Relaxed structures: AgAlO2

Biaxial strain was applied to AgAlO2 in the (10-10) plane. Positive strain is tensile. The atoms and the rest of the lattice relaxed, so that the only stress is the imposed one.

AgAlO2 (R-3m), -1.5% biaxial strain in the (10-10) plane, relaxed in r2SCAN (VASP):
{"group": "C2/m", "cell": {"a": 5.026, "b": 2.836, "c": 6.259, "beta": 105.37}, "sites": [["Ag", "2a", 0, 0, 0], ["Al", "2d", 0, 0.5, 0.5], ["O", "4i", 0.115, 0, 0.344]]}

AgAlO2 (R-3m), -1.5% biaxial strain in the (10-10) plane, relaxed in PBEsol (Quantum ESPRESSO):
{"group": "C2/m", "cell": {"a": 5.035, "b": 2.84, "c": 6.239, "beta": 105.43}, "sites": [["Ag", "2a", 0, 0, 0], ["Al", "2d", 0, 0.5, 0.5], ["O", "4i", 0.115, 0, 0.3429]]}

AgAlO2 (R-3m), -0.75% biaxial strain in the (10-10) plane, relaxed in r2SCAN (VASP):
{"group": "C2/m", "cell": {"a": 5.006, "b": 2.858, "c": 6.304, "beta": 105.28}, "sites": [["Ag", "2a", 0, 0, 0], ["Al", "2d", 0, 0.5, 0.5], ["O", "4i", 0.1148, 0, 0.3442]]}

AgAlO2 (R-3m), -0.75% biaxial strain in the (10-10) plane, relaxed in PBEsol (Quantum ESPRESSO):
{"group": "C2/m", "cell": {"a": 5.014, "b": 2.862, "c": 6.284, "beta": 105.34}, "sites": [["Ag", "2a", 0, 0, 0], ["Al", "2d", 0, 0.5, 0.5], ["O", "4i", 0.1146, 0, 0.343]]}

AgAlO2 (R-3m), +0.75% biaxial strain in the (10-10) plane, relaxed in r2SCAN (VASP):
{"group": "C2/m", "cell": {"a": 4.969, "b": 2.901, "c": 6.393, "beta": 105.09}, "sites": [["Ag", "2a", 0, 0, 0], ["Al", "2d", 0, 0.5, 0.5], ["O", "4i", 0.1147, 0, 0.3446]]}

AgAlO2 (R-3m), +0.75% biaxial strain in the (10-10) plane, relaxed in PBEsol (Quantum ESPRESSO):
{"group": "C2/m", "cell": {"a": 4.974, "b": 2.905, "c": 6.373, "beta": 105.16}, "sites": [["Ag", "2a", 0, 0, 0], ["Al", "2d", 0, 0.5, 0.5], ["O", "4i", 0.1141, 0, 0.3432]]}

AgAlO2 (R-3m), +1.5% biaxial strain in the (10-10) plane, relaxed in r2SCAN (VASP):
{"group": "C2/m", "cell": {"a": 4.952, "b": 2.923, "c": 6.438, "beta": 105.01}, "sites": [["Ag", "2a", 0, 0, 0], ["Al", "2d", 0, 0.5, 0.5], ["O", "4i", 0.1147, 0, 0.3449]]}

AgAlO2 (R-3m), +1.5% biaxial strain in the (10-10) plane, relaxed in PBEsol (Quantum ESPRESSO):
{"group": "C2/m", "cell": {"a": 4.956, "b": 2.926, "c": 6.418, "beta": 105.08}, "sites": [["Ag", "2a", 0, 0, 0], ["Al", "2d", 0, 0.5, 0.5], ["O", "4i", 0.1139, 0, 0.3434]]}

AgAlO2 (R-3m), +1.5% biaxial strain in the (10-10) plane, other dimensions held, relaxed in r2SCAN (VASP):
{"group": "C2/m", "cell": {"a": 4.987, "b": 2.923, "c": 6.437, "beta": 104.97}, "sites": [["Ag", "2a", 0, 0, 0], ["Al", "2d", 0, 0.5, 0.5], ["O", "4i", 0.1153, 0, 0.3451]]}

AgAlO2 (R-3m), +1.5% biaxial strain in the (10-10) plane, other dimensions held, relaxed in PBEsol (Quantum ESPRESSO):
{"group": "C2/m", "cell": {"a": 4.994, "b": 2.926, "c": 6.417, "beta": 105.04}, "sites": [["Ag", "2a", 0, 0, 0], ["Al", "2d", 0, 0.5, 0.5], ["O", "4i", 0.1147, 0, 0.3437]]}
